Relaxed structures: I4/m CsAgO(101) on P63/mmc WSe2(0001)

2 cells of CsAgO(101) on 12 of WSe2(0001), with [010] along [1-210]; the film is strained by −2.2% and −3.5% in the plane and +3.1% along its normal. The learned potential PET-MAD placed the film on the substrate, for up to three pairs of terminations. DFT then relaxed up to 6 Å on each side of the interface, with the rest of the substrate held and the rest of the film rigid, and the same atoms of each slab alone.

The interface (32 Ag, 32 Cs, 32 O, 96 Se and 48 W atoms), relaxed in r2SCAN+rVV10:
240
Lattice="-4.949 -8.5719 0 9.8979 -5.7146 0 0 0 61.44" pbc="T T F"
Se 1.656 -10.484 6.891
Se 4.955 -10.484 6.891
Se -3.293 -7.626 6.891
Se 0.006 -7.626 6.891
Se 3.306 -7.626 6.891
Se 6.605 -7.626 6.891
Se -1.643 -4.769 6.891
Se 1.656 -4.769 6.891
Se 4.955 -4.769 6.891
Se 8.255 -4.769 6.891
Se 0.006 -1.912 6.891
Se 3.306 -1.912 6.891
W 4.953 -12.388 8.554
W 0.004 -9.531 8.554
W 3.303 -9.531 8.554
W 6.602 -9.531 8.554
W -1.646 -6.674 8.554
W 1.653 -6.674 8.554
W 4.953 -6.674 8.554
W 8.252 -6.674 8.554
W 0.004 -3.817 8.554
W 3.303 -3.817 8.554
W 6.602 -3.817 8.554
W 1.653 -0.959 8.554
Se 1.653 -10.484 10.214
Se 4.953 -10.484 10.214
Se -3.296 -7.627 10.214
Se 0.004 -7.627 10.214
Se 3.303 -7.627 10.214
Se 6.603 -7.627 10.214
Se -1.646 -4.769 10.214
Se 1.653 -4.769 10.214
Se 4.953 -4.769 10.214
Se 8.252 -4.769 10.214
Se 0.004 -1.912 10.214
Se 3.303 -1.912 10.214
Se 4.949 -12.382 13.53
Se 0 -9.524 13.53
Se 3.299 -9.524 13.53
Se 6.599 -9.524 13.53
Se -1.65 -6.667 13.53
Se 1.65 -6.667 13.53
Se 4.949 -6.667 13.53
Se 8.248 -6.667 13.53
Se 0 -3.81 13.53
Se 3.299 -3.81 13.53
Se 6.599 -3.81 13.53
Se 1.65 -0.952 13.53
W 1.65 -10.477 15.197
W 4.949 -10.477 15.197
W -3.299 -7.619 15.197
W 0 -7.619 15.197
W 3.299 -7.619 15.197
W 6.599 -7.619 15.197
W -1.65 -4.762 15.197
W 1.65 -4.762 15.197
W 4.949 -4.762 15.197
W 8.248 -4.762 15.197
W 0 -1.905 15.197
W 3.299 -1.905 15.197
Se 4.949 -12.382 16.863
Se 0 -9.524 16.863
Se 3.299 -9.524 16.863
Se 6.599 -9.524 16.863
Se -1.65 -6.667 16.863
Se 1.65 -6.667 16.863
Se 4.949 -6.667 16.863
Se 8.248 -6.667 16.863
Se 0 -3.81 16.863
Se 3.299 -3.81 16.863
Se 6.599 -3.81 16.863
Se 1.65 -0.952 16.863
Se 1.65 -10.477 20.072
Se 4.949 -10.477 20.072
Se -3.299 -7.619 20.072
Se 0 -7.619 20.072
Se 3.299 -7.619 20.072
Se 6.599 -7.619 20.072
Se -1.65 -4.762 20.072
Se 1.65 -4.762 20.072
Se 4.949 -4.762 20.072
Se 8.248 -4.762 20.072
Se 0 -1.905 20.072
Se 3.299 -1.905 20.072
W 4.949 -12.382 21.738
W 0 -9.524 21.738
W 3.299 -9.524 21.738
W 6.599 -9.524 21.738
W -1.65 -6.667 21.738
W 1.65 -6.667 21.738
W 4.949 -6.667 21.738
W 8.248 -6.667 21.738
W 0 -3.81 21.738
W 3.299 -3.81 21.738
W 6.599 -3.81 21.738
W 1.65 -0.952 21.738
Se 1.65 -10.477 23.405
Se 4.949 -10.477 23.405
Se -3.299 -7.619 23.405
Se 0 -7.619 23.405
Se 3.299 -7.619 23.405
Se 6.599 -7.619 23.405
Se -1.65 -4.762 23.405
Se 1.65 -4.762 23.405
Se 4.949 -4.762 23.405
Se 8.248 -4.762 23.405
Se 0 -1.905 23.405
Se 3.299 -1.905 23.405
Se 4.926 -12.375 26.67
Se -0.035 -9.509 26.678
Se 3.263 -9.508 26.672
Se 6.566 -9.511 26.675
Se -1.678 -6.656 26.681
Se 1.62 -6.658 26.681
Se 4.913 -6.655 26.673
Se 8.221 -6.662 26.666
Se -0.031 -3.799 26.682
Se 3.268 -3.797 26.681
Se 6.57 -3.801 26.675
Se 1.621 -0.94 26.68
W 1.617 -10.459 28.338
W 4.906 -10.469 28.333
W -3.328 -7.609 28.349
W 6.567 -7.596 28.339
W -1.683 -4.752 28.345
W 1.62 -4.756 28.345
W 4.916 -4.758 28.342
W 8.231 -4.764 28.333
W -0.033 -1.887 28.345
W 3.268 -1.89 28.35
W -0.029 -7.606 28.35
W 3.27 -7.608 28.351
Se 4.917 -12.37 30.008
Se -0.031 -9.507 30.013
Se 3.265 -9.517 30.013
Se 6.543 -9.503 29.982
Se -1.68 -6.658 30.016
Se 1.62 -6.657 30.02
Se 4.922 -6.656 30.02
Se 8.215 -6.657 30.018
Se -0.025 -3.794 30.003
Se 3.266 -3.801 30.008
Se 6.588 -3.81 29.978
Se 1.617 -0.94 30.018
Cs 0.317 -11.532 33.105
Cs -1.918 -4.346 33.104
O 7.024 -7.732 33.909
O -0.427 -9.155 33.977
Cs 4.078 -11.648 34.431
Cs 1.624 -4.525 34.505
Ag 6.787 -5.875 34.647
Ag -2.202 -9.762 34.748
Ag 5.262 -8.348 34.697
Ag -0.645 -7.3 34.716
O -0.921 -5.434 35.541
O 6.497 -4.009 35.468
O 3.578 -9.047 35.606
O 1.054 -1.908 35.627
Ag -4.228 -8.579 36.303
Ag 3.248 -7.157 36.303
Ag -2.724 -6.077 36.283
Ag 4.727 -4.66 36.273
Cs 1.051 -9.877 36.596
Cs -1.468 -2.722 36.624
O 5.362 -12.393 37.009
O 2.929 -5.264 37.031
Cs 4.819 -9.797 38.225
Cs 0.366 -6.069 38.215
Cs 7.774 -4.634 38.2
Cs 2.346 -2.652 38.228
O 2.252 -10.61 39.357
O -0.222 -3.467 39.357
Cs -3.336 -7.374 39.821
Cs 4.087 -5.946 39.821
Ag 1.919 -8.758 40.14
Ag -0.556 -1.615 40.14
Ag 0.486 -11.253 40.15
Ag -1.988 -4.109 40.15
O 6.137 -10.461 40.93
O 1.591 -6.901 40.911
O 9.014 -5.473 40.911
O 3.662 -3.317 40.93
Ag -1.612 -10.036 41.712
Ag 5.811 -8.607 41.712
Ag -0.174 -7.544 41.705
Ag 7.249 -6.115 41.705
Cs 3.645 -11.42 42.028
Cs 1.17 -4.277 42.028
O -1.938 -8.185 42.501
O 5.485 -6.757 42.501
Cs 2.962 -7.598 43.626
Cs -2.463 -5.587 43.642
Cs 4.961 -4.158 43.642
Cs 0.487 -0.455 43.626
O 4.921 -12.151 44.776
O 2.447 -5.008 44.776
Cs -0.667 -8.915 45.24
Cs 6.756 -7.487 45.24
Ag 3.155 -12.793 45.569
Ag 4.587 -10.299 45.558
Ag 0.681 -5.65 45.569
Ag 2.113 -3.156 45.558
O 4.26 -8.442 46.33
O -1.092 -6.287 46.348
O 6.331 -4.858 46.348
O 1.785 -1.299 46.33
Ag 1.057 -11.577 47.131
Ag 2.495 -9.085 47.124
Ag -1.418 -4.434 47.131
Ag 0.02 -1.942 47.124
Cs -3.584 -7.246 47.447
Cs 3.839 -5.817 47.447
O 0.731 -9.726 47.919
O 8.154 -8.298 47.919
Cs 5.569 -9.108 49.015
Cs 3.095 -1.965 49.015
Cs 0.168 -7.143 49.111
Cs 7.592 -5.714 49.111
O -2.422 -7.924 50.25
O 5.002 -6.495 50.25
Cs 1.967 -10.472 50.691
Cs -0.508 -3.329 50.691
Ag -2.748 -6.023 50.958
Ag 4.675 -4.595 50.958
Ag -4.171 -8.588 51.094
Ag 3.253 -7.16 51.094
O 6.829 -9.836 51.644
O 4.355 -2.693 51.644
O 1.529 -7.83 51.991
O 8.953 -6.401 51.991
Ag 5.12 -10.519 52.52
Ag 2.645 -3.376 52.52
Ag 3.677 -13.06 52.688
Ag 1.203 -5.916 52.688
Cs -1.115 -8.664 52.767
Cs 6.309 -7.236 52.767
O 3.367 -11.162 53.312
O 0.893 -4.019 53.312
Cs 2.411 -9.049 54.526
Cs -0.063 -1.905 54.526

The strained slab of I4/m CsAgO(101) alone (32 Ag, 32 Cs and 32 O atoms), relaxed in r2SCAN+rVV10:
96
Lattice="-4.949 -8.5719 0 9.8979 -5.7146 0 0 0 35.84" pbc="T T F"
Cs 0.553 -11.317 7.128
Cs -1.91 -4.166 7.129
O -0.391 -9.156 8.227
O 7.032 -7.726 8.228
Cs 4.081 -11.664 8.826
Cs 1.607 -4.524 8.829
Ag -0.699 -7.271 8.88
Ag 6.724 -5.841 8.88
Ag -2.146 -9.795 9.024
Ag 5.278 -8.366 9.026
O -1.016 -5.366 9.601
O 6.407 -3.936 9.6
O 3.575 -9.057 9.91
O 1.098 -1.914 9.906
Ag -2.744 -6.043 10.478
Ag 4.68 -4.613 10.478
Ag -4.168 -8.59 10.602
Ag 3.258 -7.16 10.605
Cs 1.017 -9.857 10.865
Cs -1.458 -2.714 10.867
O 5.402 -12.409 11.32
O 2.928 -5.265 11.322
Cs 4.829 -9.799 12.53
Cs 0.339 -6.059 12.462
Cs 7.761 -4.629 12.46
Cs 2.354 -2.654 12.529
O 2.252 -10.617 13.636
O -0.223 -3.473 13.636
Cs -3.337 -7.381 14.101
Cs 4.087 -5.952 14.101
Ag 0.486 -11.259 14.43
Ag 1.918 -8.764 14.419
Ag -1.989 -4.116 14.43
Ag -0.556 -1.621 14.419
O 6.136 -10.467 15.209
O 1.591 -6.908 15.191
O 9.014 -5.479 15.191
O 3.662 -3.324 15.209
Ag -1.613 -10.042 15.991
Ag 5.811 -8.614 15.991
Ag -0.175 -7.55 15.985
Ag 7.249 -6.122 15.985
Cs 3.644 -11.426 16.308
Cs 1.17 -4.283 16.308
O -1.939 -8.192 16.78
O 5.485 -6.763 16.78
Cs 2.962 -7.605 17.905
Cs -2.463 -5.593 17.922
Cs 4.96 -4.165 17.922
Cs 0.487 -0.462 17.905
O 4.921 -12.158 19.055
O 2.446 -5.014 19.055
Cs -0.668 -8.921 19.519
Cs 6.756 -7.493 19.519
Ag 3.155 -12.8 19.848
Ag 4.587 -10.305 19.838
Ag 0.68 -5.657 19.848
Ag 2.113 -3.162 19.838
O 4.26 -8.448 20.61
O -1.093 -6.293 20.628
O 6.331 -4.865 20.628
O 1.785 -1.305 20.61
Ag 1.056 -11.583 21.41
Ag 2.494 -9.091 21.403
Ag -1.418 -4.44 21.41
Ag 0.02 -1.948 21.403
Cs -3.585 -7.252 21.726
Cs 3.839 -5.824 21.726
O 0.73 -9.733 22.199
O 8.154 -8.304 22.199
Cs 5.569 -9.114 23.294
Cs 3.094 -1.971 23.294
Cs 0.168 -7.149 23.39
Cs 7.591 -5.721 23.39
O -2.422 -7.93 24.529
O 5.001 -6.502 24.529
Cs 1.966 -10.479 24.97
Cs -0.508 -3.336 24.97
Ag -2.749 -6.03 25.237
Ag 4.675 -4.601 25.237
Ag -4.171 -8.594 25.374
Ag 3.252 -7.166 25.374
O 6.829 -9.843 25.923
O 4.354 -2.699 25.923
O 1.529 -7.836 26.27
O 8.953 -6.407 26.27
Ag 5.12 -10.525 26.8
Ag 2.645 -3.382 26.8
Ag 3.677 -13.066 26.968
Cs -1.115 -8.671 27.047
Cs 6.308 -7.242 27.047
Ag 1.203 -5.923 26.968
O 3.367 -11.168 27.592
O 0.893 -4.025 27.592
Cs 2.411 -9.055 28.805
Cs -0.064 -1.912 28.805

The interface (32 Ag, 32 Cs, 32 O, 96 Se and 48 W atoms), relaxed in r2SCAN+rVV10:
240
Lattice="-4.949 -8.5719 0 9.8979 -5.7146 0 0 0 61.44" pbc="T T F"
Se 1.656 -10.484 6.921
Se 4.955 -10.484 6.921
Se -3.293 -7.626 6.921
Se 0.006 -7.626 6.921
Se 3.306 -7.626 6.921
Se 6.605 -7.626 6.921
Se -1.643 -4.769 6.921
Se 1.656 -4.769 6.921
Se 4.955 -4.769 6.921
Se 8.255 -4.769 6.921
Se 0.006 -1.912 6.921
Se 3.306 -1.912 6.921
W 4.953 -12.388 8.585
W 0.004 -9.531 8.585
W 3.303 -9.531 8.585
W 6.602 -9.531 8.585
W -1.646 -6.674 8.585
W 1.653 -6.674 8.585
W 4.953 -6.674 8.585
W 8.252 -6.674 8.585
W 0.004 -3.817 8.585
W 3.303 -3.817 8.585
W 6.602 -3.817 8.585
W 1.653 -0.959 8.585
Se 1.653 -10.484 10.245
Se 4.953 -10.484 10.245
Se -3.296 -7.627 10.245
Se 0.004 -7.627 10.245
Se 3.303 -7.627 10.245
Se 6.603 -7.627 10.245
Se -1.646 -4.769 10.245
Se 1.653 -4.769 10.245
Se 4.953 -4.769 10.245
Se 8.252 -4.769 10.245
Se 0.004 -1.912 10.245
Se 3.303 -1.912 10.245
Se 4.949 -12.382 13.561
Se 0 -9.524 13.561
Se 3.299 -9.524 13.561
Se 6.599 -9.524 13.561
Se -1.65 -6.667 13.561
Se 1.65 -6.667 13.561
Se 4.949 -6.667 13.561
Se 8.248 -6.667 13.561
Se 0 -3.81 13.561
Se 3.299 -3.81 13.561
Se 6.599 -3.81 13.561
Se 1.65 -0.952 13.561
W 1.65 -10.477 15.227
W 4.949 -10.477 15.227
W -3.299 -7.619 15.227
W 0 -7.619 15.227
W 3.299 -7.619 15.227
W 6.599 -7.619 15.227
W -1.65 -4.762 15.227
W 1.65 -4.762 15.227
W 4.949 -4.762 15.227
W 8.248 -4.762 15.227
W 0 -1.905 15.227
W 3.299 -1.905 15.227
Se 4.949 -12.382 16.893
Se 0 -9.524 16.893
Se 3.299 -9.524 16.893
Se 6.599 -9.524 16.893
Se -1.65 -6.667 16.893
Se 1.65 -6.667 16.893
Se 4.949 -6.667 16.893
Se 8.248 -6.667 16.893
Se 0 -3.81 16.893
Se 3.299 -3.81 16.893
Se 6.599 -3.81 16.893
Se 1.65 -0.952 16.893
Se 1.65 -10.477 20.103
Se 4.949 -10.477 20.103
Se -3.299 -7.619 20.103
Se 0 -7.619 20.103
Se 3.299 -7.619 20.103
Se 6.599 -7.619 20.103
Se -1.65 -4.762 20.103
Se 1.65 -4.762 20.103
Se 4.949 -4.762 20.103
Se 8.248 -4.762 20.103
Se 0 -1.905 20.103
Se 3.299 -1.905 20.103
W 4.949 -12.382 21.769
W 0 -9.524 21.769
W 3.299 -9.524 21.769
W 6.599 -9.524 21.769
W -1.65 -6.667 21.769
W 1.65 -6.667 21.769
W 4.949 -6.667 21.769
W 8.248 -6.667 21.769
W 0 -3.81 21.769
W 3.299 -3.81 21.769
W 6.599 -3.81 21.769
W 1.65 -0.952 21.769
Se 1.65 -10.477 23.435
Se 4.949 -10.477 23.435
Se -3.299 -7.619 23.435
Se 0 -7.619 23.435
Se 3.299 -7.619 23.435
Se 6.599 -7.619 23.435
Se -1.65 -4.762 23.435
Se 1.65 -4.762 23.435
Se 4.949 -4.762 23.435
Se 8.248 -4.762 23.435
Se 0 -1.905 23.435
Se 3.299 -1.905 23.435
Se 1.622 -12.364 26.7
Se 4.936 -12.371 26.696
Se -3.318 -9.511 26.707
Se -0.026 -9.506 26.704
Se 3.283 -9.509 26.702
Se 6.586 -9.508 26.692
Se -1.669 -6.653 26.707
Se 1.627 -6.651 26.708
Se 8.225 -6.65 26.702
Se 4.926 -6.647 26.701
Se -0.019 -3.793 26.709
Se 3.282 -3.794 26.709
W 3.276 -13.306 28.361
W -1.669 -10.463 28.377
W 1.623 -10.462 28.365
W 4.948 -10.467 28.359
W -3.318 -7.604 28.374
W -0.024 -7.606 28.377
W 3.284 -7.598 28.369
W 6.567 -7.61 28.366
W -1.676 -4.747 28.372
W 1.634 -4.744 28.373
W 4.93 -4.749 28.378
W -0.021 -1.886 28.372
Se 1.631 -12.36 30.041
Se 4.928 -12.366 30.037
Se -3.316 -9.506 30.042
Se -0.026 -9.512 30.041
Se 3.301 -9.522 30.003
Se 6.579 -9.506 30.046
Se 4.93 -6.655 30.048
Se -1.672 -6.65 30.045
Se 1.63 -6.648 30.036
Se 8.205 -6.636 30.009
Se -0.022 -3.8 30.031
Se 3.281 -3.795 30.048
Cs 1.943 -8.794 33.117
Cs -0.426 -1.83 33.111
O 6.961 -7.904 33.875
O -0.493 -9.335 33.97
Cs 3.941 -11.975 34.423
Cs 1.467 -4.848 34.493
Ag 5.241 -8.632 34.625
Ag -2.202 -10.076 34.722
Ag -0.859 -7.492 34.733
Ag 6.609 -6.07 34.662
O 3.491 -9.321 35.465
O -1.08 -5.666 35.61
O 6.375 -4.263 35.575
O 0.994 -2.197 35.551
Ag -4.3 -8.884 36.288
Ag 3.166 -7.46 36.262
Ag -2.889 -6.329 36.295
Ag 4.574 -4.923 36.275
Cs 0.888 -10.241 36.589
Cs -1.637 -3.075 36.608
O 5.21 -12.725 37.003
O 2.782 -5.6 37.012
Cs 4.651 -10.123 38.197
Cs 0.224 -6.408 38.205
Cs 7.634 -4.984 38.201
Cs 2.191 -2.988 38.214
O 2.112 -10.93 39.345
O -0.363 -3.787 39.345
Cs -3.477 -7.694 39.809
Cs 3.947 -6.265 39.809
Ag 0.346 -11.572 40.138
Ag 1.778 -9.078 40.127
Ag -2.129 -4.429 40.138
Ag -0.696 -1.935 40.127
O 5.996 -10.78 40.917
O 1.45 -7.221 40.899
O 8.874 -5.792 40.899
O 3.522 -3.637 40.917
Ag -1.753 -10.356 41.7
Ag 5.671 -8.927 41.7
Ag -0.315 -7.864 41.693
Ag 7.109 -6.435 41.693
Cs 3.504 -11.739 42.016
Cs 1.03 -4.596 42.016
O -2.079 -8.505 42.488
O 5.345 -7.076 42.488
Cs 2.822 -7.918 43.613
Cs -2.603 -5.907 43.63
Cs 4.82 -4.478 43.63
Cs 0.347 -0.775 43.613
O 4.78 -12.471 44.763
O 2.306 -5.328 44.763
Cs -0.808 -9.235 45.227
Cs 6.616 -7.806 45.227
Ag 4.447 -10.619 45.546
Ag 1.972 -3.475 45.546
Ag 3.015 -13.113 45.556
Ag 0.54 -5.97 45.556
O 4.119 -8.762 46.318
O -1.233 -6.607 46.336
O 6.191 -5.178 46.336
O 1.645 -1.619 46.318
Ag 0.916 -11.897 47.118
Ag 2.354 -9.405 47.111
Ag -1.558 -4.753 47.118
Ag -0.12 -2.261 47.111
Cs -3.725 -7.566 47.434
Cs 3.699 -6.137 47.434
O 0.59 -10.046 47.907
O 8.014 -8.617 47.907
Cs -0.003 -7.406 49.015
Cs 7.42 -5.978 49.015
Cs 5.492 -9.426 49.085
Cs 3.017 -2.283 49.085
O -2.55 -8.227 50.24
O 4.873 -6.798 50.24
Cs 1.847 -10.752 50.678
Cs -0.628 -3.609 50.678
Ag -4.357 -8.898 50.953
Ag 3.067 -7.469 50.953
Ag -2.857 -6.38 51.081
Ag 4.567 -4.952 51.081
O 1.258 -8.137 51.643
O 8.681 -6.708 51.643
O 6.761 -10.265 51.97
O 4.287 -3.122 51.97
Ag 0.999 -6.312 52.513
Ag 8.423 -4.883 52.513
Ag 4.939 -10.93 52.674
Ag 2.465 -3.787 52.674
Cs -1.253 -8.99 52.755
Cs 6.171 -7.561 52.755
O 3.147 -11.617 53.304
O 0.673 -4.474 53.304
Cs 0.835 -11.876 54.506
Cs -1.639 -4.733 54.506

The strained slab of I4/m CsAgO(101) alone (32 Ag, 32 Cs and 32 O atoms), relaxed in r2SCAN+rVV10:
96
Lattice="-4.949 -8.5719 0 9.8979 -5.7146 0 0 0 35.84" pbc="T T F"
Cs 1.875 -9.131 7.135
Cs -0.596 -1.974 7.137
O -0.47 -9.367 8.232
O 6.957 -7.939 8.233
Cs 3.952 -11.986 8.833
Cs 1.474 -4.841 8.833
Ag -2.255 -10.041 8.888
Ag 5.171 -8.614 8.886
Ag -0.79 -7.525 9.022
Ag 6.635 -6.096 9.023
O 3.363 -9.293 9.608
O 0.887 -2.148 9.613
O -1.042 -5.702 9.902
O 6.382 -4.273 9.901
Ag -4.335 -8.885 10.488
Ag 3.089 -7.458 10.483
Ag -2.841 -6.376 10.605
Ag 4.583 -4.948 10.603
Cs 0.847 -10.236 10.871
Cs -1.628 -3.093 10.872
O 5.254 -12.754 11.328
O 2.78 -5.613 11.325
Cs 4.646 -10.119 12.47
Cs 0.23 -6.429 12.522
Cs 7.652 -5 12.524
Cs 2.171 -2.981 12.471
O 2.124 -10.94 13.637
O -0.35 -3.797 13.637
Cs -3.464 -7.704 14.101
Cs 3.96 -6.275 14.101
Ag 0.359 -11.582 14.43
Ag 1.791 -9.088 14.42
Ag -2.116 -4.439 14.43
Ag -0.684 -1.945 14.42
O 6.009 -10.79 15.21
O 1.463 -7.231 15.191
O 8.887 -5.803 15.191
O 3.535 -3.647 15.21
Ag -1.74 -10.366 15.992
Ag 5.684 -8.937 15.992
Ag -0.302 -7.874 15.985
Ag 7.121 -6.445 15.985
Cs 3.517 -11.749 16.308
Cs 1.043 -4.606 16.308
O -2.066 -8.515 16.781
O 5.358 -7.087 16.781
Cs 2.834 -7.928 17.906
Cs -2.59 -5.917 17.922
Cs 4.833 -4.488 17.922
Cs 0.36 -0.785 17.906
O 4.793 -12.481 19.056
O 2.319 -5.338 19.056
Cs -0.795 -9.245 19.52
Cs 6.629 -7.816 19.52
Ag 3.027 -13.123 19.849
Ag 4.46 -10.629 19.838
Ag 0.553 -5.98 19.849
Ag 1.985 -3.486 19.838
O 4.132 -8.772 20.61
O -1.22 -6.617 20.628
O 6.204 -5.188 20.628
O 1.658 -1.629 20.61
Ag 0.929 -11.907 21.411
Ag 2.367 -9.415 21.404
Ag -1.546 -4.763 21.411
Ag -0.107 -2.272 21.404
Cs -3.712 -7.576 21.727
Cs 3.712 -6.147 21.727
O 0.603 -10.056 22.199
O 8.027 -8.627 22.199
Cs 0.01 -7.416 23.307
Cs 7.433 -5.988 23.307
Cs 5.505 -9.436 23.377
Cs 3.03 -2.293 23.377
O -2.538 -8.237 24.532
O 4.886 -6.809 24.532
Cs 1.86 -10.762 24.971
Cs -0.615 -3.619 24.971
Ag -4.344 -8.908 25.246
Ag 3.08 -7.479 25.246
Ag -2.844 -6.39 25.373
Ag 4.58 -4.962 25.373
O 1.271 -8.147 25.935
O 8.694 -6.718 25.935
O 6.774 -10.275 26.262
O 4.3 -3.132 26.262
Ag 1.012 -6.322 26.805
Ag 8.435 -4.893 26.805
Ag 4.952 -10.94 26.967
Cs -1.24 -9 27.048
Cs 6.184 -7.571 27.048
Ag 2.478 -3.797 26.967
O 3.16 -11.627 27.597
O 0.686 -4.484 27.597
Cs 0.848 -11.886 28.798
Cs -1.626 -4.743 28.798
